Relaxed structures from a DFT study of the etch step (*O)2SiF2 + PF3(g) → (*O)SiF3 + *OPF2 (PF3 breaking the Si-O back bond) on α-quartz SiO2(0001) with 9.7 geminal silanols per nm²

They can include metastable forms, forms that only their symmetry keeps from distorting, and reference structures, such as a clean host or a free molecule. Many lattices were held, and may come from another functional. Learned potentials proposed many of the starting structures, and made any amorphous part.

A slab (5 F, 26 H, 82 O, 1 P and 35 Si atoms), relaxed in r2SCAN+rVV10 with the first 56 atoms held:
149
Lattice="12.8783 0 0 -6.4392 11.153 0 0 0 25" pbc="T T F"
O 4.898 0.035 6
H 0.004 0.703 6.009
O 0.299 1.628 6
H 8.283 2.296 6.009
O 8.578 3.221 6
H 3.683 3.89 6.009
O 3.978 4.815 6
H -0.916 5.483 6.009
O -0.621 6.408 6
H 7.363 7.076 6.009
O 7.658 8.001 6
H 2.764 8.669 6.009
O 3.058 9.595 6
H -1.836 10.263 6.009
H 6.634 0.006 6.192
H 2.035 1.599 6.192
H 10.314 3.192 6.192
H 5.714 4.786 6.192
H 1.115 6.379 6.192
H -3.484 7.972 6.192
H 4.794 9.565 6.192
O 7.541 0.274 6.441
O 2.942 1.867 6.441
O -1.658 3.46 6.441
O 6.621 5.053 6.441
O 2.022 6.647 6.441
O -2.578 8.24 6.441
O 5.701 9.833 6.441
Si 4.106 0.968 7.098
Si -0.493 2.562 7.098
Si 7.786 4.155 7.098
Si 3.187 5.748 7.098
Si -1.413 7.341 7.098
Si 6.866 8.935 7.098
Si 2.267 10.528 7.098
O 9.677 0.513 7.697
O 5.077 2.107 7.697
O 0.478 3.7 7.697
O 8.757 5.293 7.697
O 4.157 6.887 7.697
O -0.442 8.48 7.697
O -5.042 10.073 7.697
O -0.869 1.538 8.291
O 7.41 3.131 8.291
O 2.81 4.724 8.291
O -1.789 6.317 8.291
O 6.49 7.911 8.291
O 1.891 9.504 8.291
O -2.709 11.097 8.291
Si 10.744 0.739 8.89
Si 6.144 2.333 8.89
Si 1.545 3.926 8.89
Si -3.054 5.519 8.89
Si 5.225 7.113 8.89
Si 0.625 8.706 8.89
Si -3.974 10.299 8.89
O 5.699 5.687 9.443
O -3.443 8.874 9.411
O 4.844 10.469 9.427
O 6.544 0.9 9.512
O 10.316 4.106 9.492
O 1.086 7.29 9.489
O 2.016 2.538 9.604
O 10.074 1.576 10.098
O 5.493 3.178 10.102
O 0.83 4.779 10.074
O 9.17 6.368 10.101
O 4.492 7.931 10.066
O -0.087 9.532 10.089
O -4.626 11.124 10.115
Si 4.452 9.444 10.609
Si 10.066 3.073 10.714
Si 5.458 4.68 10.68
Si 0.808 6.262 10.704
Si -3.705 7.882 10.651
Si -0.165 11.012 10.724
Si 1.758 1.443 10.785
O 2.98 9.789 11.143
O 7.699 8.163 11.25
O 0.29 1.59 11.448
O 8.621 3.324 11.393
O 4.009 4.865 11.366
O 4.848 0.025 11.479
O -0.605 6.507 11.454
O 6.639 5.008 11.731
O -1.65 3.284 11.82
O 1.981 6.483 11.791
O -2.584 8.172 11.77
O 5.517 9.579 11.81
O 7.397 0.109 11.853
O 2.852 1.572 11.987
Si 7.923 4.34 12.444
Si 6.868 8.921 12.377
Si 2.333 10.617 12.37
Si 3.264 5.791 12.462
Si -1.316 7.51 12.519
Si 4.205 0.971 12.626
Si -0.437 2.518 12.562
O 9.747 0.622 12.897
O 5.242 2.156 13
O 9.009 5.416 12.952
O 4.302 6.888 12.999
O -0.243 8.6 13.041
O -5.145 10.15 13.044
O 0.686 3.52 13.14
O 6.55 7.977 13.642
O 2.099 9.591 13.583
O 7.369 3.579 13.748
O 2.803 4.936 13.746
O 11.872 1.669 13.817
O -1.841 6.795 13.858
O 3.957 0.179 14.054
Si 6.219 2.57 14.231
Si 0.857 8.803 14.222
Si 10.454 1.034 14.302
Si -3.002 5.753 14.301
Si 5.265 7.211 14.259
Si 1.573 4.099 14.36
F 1.345 0.823 14.536
P -5.791 10.559 14.466
O 7.145 1.358 14.787
O -2.082 4.534 14.857
O 1.487 7.487 14.899
O 9.663 2.242 15.048
O 5.949 5.971 15.02
H 10.339 3.682 15.078
H 1.021 6.64 15.093
H 6.836 0.541 15.212
H 8.713 2.041 15.179
H -0.388 4.857 15.156
H 5.57 5.091 15.22
O 4.452 8.224 15.247
H 4.358 10.096 15.201
O 2.431 3.057 15.276
H 4.34 3.211 15.342
O 5.306 3.356 15.333
O 0.582 5.025 15.263
H 7.939 6.284 15.306
H 3.503 8.027 15.317
O 8.899 6.352 15.429
F -4.778 9.773 15.403
O 0.268 9.815 15.365
O 4.093 11.013 15.385
Si -2.448 11.073 15.635
H 1.997 2.383 15.807
F -2.332 9.548 15.978
H -0.157 9.412 16.127
F 5.217 0.623 16.338
F 2.828 0.564 16.481

A slab (5 F, 26 H, 82 O, 1 P and 35 Si atoms), relaxed in r2SCAN+rVV10 with the first 56 atoms held:
149
Lattice="12.8783 0 0 -6.4392 11.153 0 0 0 25" pbc="T T F"
O 4.898 0.035 6
H 0.004 0.703 6.009
O 0.299 1.628 6
H 8.283 2.296 6.009
O 8.578 3.221 6
H 3.683 3.89 6.009
O 3.978 4.815 6
H -0.916 5.483 6.009
O -0.621 6.408 6
H 7.363 7.076 6.009
O 7.658 8.001 6
H 2.764 8.669 6.009
O 3.058 9.595 6
H -1.836 10.263 6.009
H 6.634 0.006 6.192
H 2.035 1.599 6.192
H 10.314 3.192 6.192
H 5.714 4.786 6.192
H 1.115 6.379 6.192
H -3.484 7.972 6.192
H 4.794 9.565 6.192
O 7.541 0.274 6.441
O 2.942 1.867 6.441
O -1.658 3.46 6.441
O 6.621 5.053 6.441
O 2.022 6.647 6.441
O -2.578 8.24 6.441
O 5.701 9.833 6.441
Si 4.106 0.968 7.098
Si -0.493 2.562 7.098
Si 7.786 4.155 7.098
Si 3.187 5.748 7.098
Si -1.413 7.341 7.098
Si 6.866 8.935 7.098
Si 2.267 10.528 7.098
O 9.677 0.513 7.697
O 5.077 2.107 7.697
O 0.478 3.7 7.697
O 8.757 5.293 7.697
O 4.157 6.887 7.697
O -0.442 8.48 7.697
O -5.042 10.073 7.697
O -0.869 1.538 8.291
O 7.41 3.131 8.291
O 2.81 4.724 8.291
O -1.789 6.317 8.291
O 6.49 7.911 8.291
O 1.891 9.504 8.291
O -2.709 11.097 8.291
Si 10.744 0.739 8.89
Si 6.144 2.333 8.89
Si 1.545 3.926 8.89
Si -3.054 5.519 8.89
Si 5.225 7.113 8.89
Si 0.625 8.706 8.89
Si -3.974 10.299 8.89
O 5.696 5.686 9.442
O -3.445 8.873 9.412
O 4.853 10.469 9.42
O 6.545 0.901 9.517
O 10.315 4.107 9.496
O 1.084 7.291 9.492
O 2.019 2.54 9.606
O 10.073 1.575 10.099
O 5.49 3.177 10.101
O 0.83 4.78 10.075
O 9.168 6.369 10.1
O 4.492 7.931 10.065
O -0.09 9.532 10.087
O -4.623 11.125 10.116
Si 4.453 9.446 10.6
Si 10.065 3.072 10.717
Si 5.455 4.679 10.678
Si 0.805 6.263 10.707
Si -3.708 7.882 10.652
Si -0.168 11.011 10.725
Si 1.762 1.444 10.787
O 2.979 9.801 11.118
O 7.697 8.166 11.253
O 0.293 1.591 11.446
O 8.62 3.322 11.397
O 4.005 4.863 11.363
O 4.845 0.025 11.481
O -0.606 6.508 11.461
O 6.637 5.008 11.727
O -1.652 3.278 11.824
O 1.979 6.485 11.794
O -2.585 8.173 11.771
O 5.511 9.58 11.809
O 7.39 0.099 11.86
O 2.854 1.573 11.993
Si 7.922 4.345 12.442
Si 6.863 8.926 12.377
Si 2.334 10.608 12.359
Si 3.263 5.789 12.461
Si -1.321 7.51 12.524
Si 4.209 0.973 12.632
Si -0.438 2.511 12.563
O 9.737 0.616 12.897
O 9.007 5.423 12.944
O 5.248 2.158 12.996
O 4.305 6.883 12.996
O -0.247 8.6 13.048
O -5.153 10.159 13.04
O 0.681 3.513 13.149
O 6.546 7.984 13.644
O 2.114 9.554 13.552
O 2.798 4.939 13.746
O 11.872 1.65 13.811
O 7.366 3.594 13.751
O -1.851 6.8 13.863
O 3.971 0.186 14.065
Si 6.219 2.578 14.23
Si 0.857 8.814 14.219
Si 10.451 1.025 14.299
Si -3.006 5.748 14.298
Si 5.261 7.213 14.259
Si 1.566 4.106 14.363
F 1.352 0.824 14.542
P -5.781 10.558 14.473
O 7.15 1.376 14.792
O -2.078 4.526 14.837
O 9.668 2.238 15.046
O 5.943 5.977 15.029
O 1.457 7.519 14.959
H 10.345 3.675 15.064
H -0.396 4.871 15.142
H 0.999 6.658 15.117
H 6.856 0.528 15.168
H 8.716 2.046 15.172
H 5.563 5.094 15.215
O 4.44 8.225 15.241
H 4.349 10.084 15.199
O 2.421 3.071 15.29
H 4.334 3.213 15.339
O 5.299 3.364 15.327
O 0.574 5.045 15.25
H 7.932 6.256 15.312
H 3.492 8.02 15.313
O 0.27 9.872 15.325
O 8.892 6.319 15.436
F -4.757 9.766 15.39
O 4.087 11.003 15.381
Si -2.429 11.071 15.646
H 1.993 2.374 15.796
F -2.317 9.548 15.989
H 0.039 9.514 16.187
F 5.227 0.628 16.358
F 2.838 0.561 16.483

A slab (5 F, 26 H, 82 O, 1 P and 35 Si atoms), relaxed in r2SCAN+rVV10 with the first 56 atoms held:
149
Lattice="12.8783 0 0 -6.4392 11.153 0 0 0 25" pbc="T T F"
O 4.898 0.035 6
H 0.004 0.703 6.009
O 0.299 1.628 6
H 8.283 2.296 6.009
O 8.578 3.221 6
H 3.683 3.89 6.009
O 3.978 4.815 6
H -0.916 5.483 6.009
O -0.621 6.408 6
H 7.363 7.076 6.009
O 7.658 8.001 6
H 2.764 8.669 6.009
O 3.058 9.595 6
H -1.836 10.263 6.009
H 6.634 0.006 6.192
H 2.035 1.599 6.192
H 10.314 3.192 6.192
H 5.714 4.786 6.192
H 1.115 6.379 6.192
H -3.484 7.972 6.192
H 4.794 9.565 6.192
O 7.541 0.274 6.441
O 2.942 1.867 6.441
O -1.658 3.46 6.441
O 6.621 5.053 6.441
O 2.022 6.647 6.441
O -2.578 8.24 6.441
O 5.701 9.833 6.441
Si 4.106 0.968 7.098
Si -0.493 2.562 7.098
Si 7.786 4.155 7.098
Si 3.187 5.748 7.098
Si -1.413 7.341 7.098
Si 6.866 8.935 7.098
Si 2.267 10.528 7.098
O 9.677 0.513 7.697
O 5.077 2.107 7.697
O 0.478 3.7 7.697
O 8.757 5.293 7.697
O 4.157 6.887 7.697
O -0.442 8.48 7.697
O -5.042 10.073 7.697
O -0.869 1.538 8.291
O 7.41 3.131 8.291
O 2.81 4.724 8.291
O -1.789 6.317 8.291
O 6.49 7.911 8.291
O 1.891 9.504 8.291
O -2.709 11.097 8.291
Si 10.744 0.739 8.89
Si 6.144 2.333 8.89
Si 1.545 3.926 8.89
Si -3.054 5.519 8.89
Si 5.225 7.113 8.89
Si 0.625 8.706 8.89
Si -3.974 10.299 8.89
O -3.428 8.876 9.405
O 4.853 10.47 9.422
O 6.544 0.904 9.526
O 10.326 4.112 9.5
O 5.694 5.689 9.45
O 1.098 7.296 9.492
O 2.017 2.539 9.607
O 10.076 1.574 10.099
O 5.479 3.184 10.096
O 0.839 4.787 10.079
O 9.152 6.368 10.09
O 4.483 7.93 10.061
O -0.106 9.528 10.079
O -4.622 11.124 10.115
Si -3.73 7.883 10.637
Si 4.433 9.444 10.593
Si 10.065 3.071 10.713
Si 5.447 4.683 10.688
Si 0.82 6.273 10.711
Si -0.193 11.003 10.72
Si 1.759 1.442 10.785
O 2.949 9.805 11.081
O 7.66 8.201 11.184
O 0.281 1.582 11.428
O 8.615 3.317 11.379
O 4.016 4.894 11.404
O -0.599 6.534 11.448
O 4.81 0.021 11.455
O 6.636 5 11.732
O -1.663 3.262 11.838
O 1.988 6.501 11.803
O -2.635 8.145 11.787
O 5.462 9.572 11.826
O 7.348 0.066 11.876
O 2.84 1.572 12.001
Si 6.832 8.91 12.347
Si 2.288 10.552 12.348
Si 7.919 4.331 12.435
Si 3.261 5.813 12.507
Si -1.343 7.51 12.518
Si 4.195 0.955 12.627
Si -0.442 2.487 12.557
O 9.671 0.576 12.902
O 9.005 5.407 12.935
O 5.254 2.119 13.005
O -0.327 8.648 13.05
O -5.199 10.159 13.01
O 4.281 6.903 13.089
O 0.677 3.467 13.165
O 2.094 9.46 13.508
O 6.579 7.923 13.581
O 7.391 3.547 13.736
O 11.856 1.595 13.789
O 2.766 4.926 13.754
O -1.83 6.746 13.848
O 3.958 0.144 14.048
Si 6.238 2.544 14.227
Si 0.817 8.768 14.206
Si 10.43 0.991 14.255
Si -3.002 5.718 14.285
Si 5.319 7.187 14.309
Si 1.568 4.06 14.379
F 1.37 0.786 14.546
P -5.721 10.495 14.491
O 7.175 1.344 14.793
O -2.102 4.468 14.815
O 1.288 7.426 14.914
O 6.039 5.919 14.992
H 6.89 0.477 15.141
O 9.674 2.144 15.111
H 10.309 3.634 15.066
H 0.832 6.575 15.081
H 8.706 1.962 15.18
H -0.42 4.747 15.164
H 5.634 5.062 15.229
H 4.192 8.916 15.161
O 4.089 10.808 15.18
O 2.461 3.021 15.27
H 4.366 3.195 15.341
O 5.332 3.335 15.329
O 0.544 4.92 15.308
H 7.951 6.227 15.313
F -4.6 9.698 15.291
O 0.345 9.875 15.328
O 8.913 6.305 15.43
O 4.644 8.104 15.443
Si -2.421 11.04 15.629
H 2.04 2.337 15.798
F -2.226 9.527 15.993
H 4.507 10.893 16.042
H -0.021 9.51 16.139
F 5.221 0.646 16.313
F 2.84 0.49 16.492

A slab (5 F, 26 H, 82 O, 1 P and 35 Si atoms), relaxed in r2SCAN+rVV10 with the first 56 atoms held:
149
Lattice="12.8783 0 0 -6.4392 11.153 0 0 0 25" pbc="T T F"
O 4.898 0.035 6
H 0.004 0.703 6.009
O 0.299 1.628 6
H 8.283 2.296 6.009
O 8.578 3.222 6
H 3.683 3.89 6.009
O 3.978 4.815 6
H -0.916 5.483 6.009
O -0.621 6.408 6
H 7.363 7.076 6.009
O 7.658 8.001 6
H 2.764 8.669 6.009
O 3.058 9.595 6
H -1.836 10.263 6.009
H 6.634 0.006 6.192
H 2.035 1.599 6.192
H 10.314 3.192 6.192
H 5.714 4.786 6.192
H 1.115 6.379 6.192
H -3.484 7.972 6.192
H 4.794 9.565 6.192
O 7.541 0.274 6.441
O 2.942 1.867 6.441
O -1.658 3.46 6.441
O 6.621 5.054 6.441
O 2.022 6.647 6.441
O -2.578 8.24 6.441
O 5.701 9.833 6.441
Si 4.106 0.968 7.098
Si -0.493 2.562 7.098
Si 7.786 4.155 7.098
Si 3.186 5.748 7.098
Si -1.413 7.342 7.098
Si 6.866 8.935 7.098
Si 2.267 10.528 7.098
O 9.677 0.514 7.697
O 5.077 2.107 7.697
O 0.478 3.7 7.697
O 8.757 5.293 7.697
O 4.157 6.887 7.697
O -0.442 8.48 7.697
O -5.042 10.073 7.697
O -0.869 1.538 8.291
O 7.41 3.131 8.291
O 2.81 4.724 8.291
O -1.789 6.317 8.291
O 6.49 7.911 8.291
O 1.891 9.504 8.291
O -2.709 11.097 8.291
Si 10.744 0.739 8.89
Si 6.144 2.333 8.89
Si 1.545 3.926 8.89
Si -3.054 5.519 8.89
Si 5.224 7.113 8.89
Si 0.625 8.706 8.89
Si -3.974 10.299 8.89
O 6.589 0.904 9.493
O 2.061 2.534 9.537
O 10.314 4.101 9.468
O 5.691 5.69 9.478
O 1.093 7.296 9.514
O -3.478 8.883 9.473
O 4.839 10.479 9.459
O 10.027 1.563 10.072
O 5.476 3.159 10.102
O 0.819 4.762 10.068
O 9.149 6.388 10.101
O 4.537 7.941 10.089
O -0.104 9.534 10.076
O -4.615 11.139 10.115
Si 4.479 9.449 10.646
Si 1.773 1.478 10.732
Si 9.991 3.061 10.664
Si 5.404 4.656 10.687
Si 0.792 6.241 10.705
Si -3.726 7.888 10.72
Si -0.162 11.02 10.694
O 2.993 9.723 11.192
O 0.281 1.663 11.322
O 8.519 3.328 11.262
O 3.923 4.807 11.31
O 4.836 0.098 11.391
O -0.639 6.472 11.414
O 7.746 8.251 11.446
O 7.384 0.06 11.849
O -1.768 3.254 11.805
O 6.528 4.931 11.818
O 1.925 6.414 11.841
O -2.581 8.13 11.833
O 5.556 9.639 11.841
O 2.857 1.663 11.935
Si -0.476 2.545 12.449
Si 7.866 4.256 12.416
Si 2.317 10.58 12.386
Si 3.202 5.67 12.472
Si -1.327 7.409 12.544
Si 4.19 0.998 12.575
Si 6.797 8.92 12.553
O 9.731 0.609 12.863
O 8.951 5.34 12.911
O 0.554 3.665 12.973
O 4.25 6.743 13.021
O 5.268 2.085 13.104
O -0.26 8.486 13.107
O -5.294 10.092 13.449
O 2.073 9.585 13.636
O -0.9 1.622 13.699
O 7.489 3.375 13.707
O 2.784 4.75 13.735
O 6.412 7.882 13.693
O -1.828 6.587 13.837
O 3.794 0.09 13.862
Si 10.679 0.784 14.174
Si 6.369 2.37 14.273
Si 1.48 3.966 14.262
Si -3.041 5.593 14.261
Si 5.191 7.025 14.306
Si 0.866 8.716 14.254
O 7.271 1.102 14.741
O 4.788 10.524 14.713
O -2.199 4.307 14.801
O 1.561 7.37 14.823
P -4.977 10.318 14.948
O 2.082 2.652 14.999
O 5.989 5.79 14.967
H 4.285 9.746 15
H 6.892 0.293 15.134
H 10.268 3.46 15.074
H 1.078 6.55 15.072
H -0.371 4.757 15.204
H 8.921 1.538 15.255
O 9.89 1.702 15.268
O 0.597 4.9 15.277
H 5.636 4.932 15.274
H 7.937 6.145 15.302
H 3.34 7.663 15.319
F 0.578 0.338 15.422
O 8.898 6.272 15.382
O 4.294 7.876 15.368
O 5.653 3.196 15.493
O 0.287 9.65 15.455
Si -2.792 10.999 15.473
H 1.592 2.266 15.73
F 7.293 9.173 15.783
F 5.021 0.597 15.929
H -0.544 9.403 15.881
F -2.383 9.51 15.915
H 5.041 2.695 16.042
F 2.838 0.598 16.661
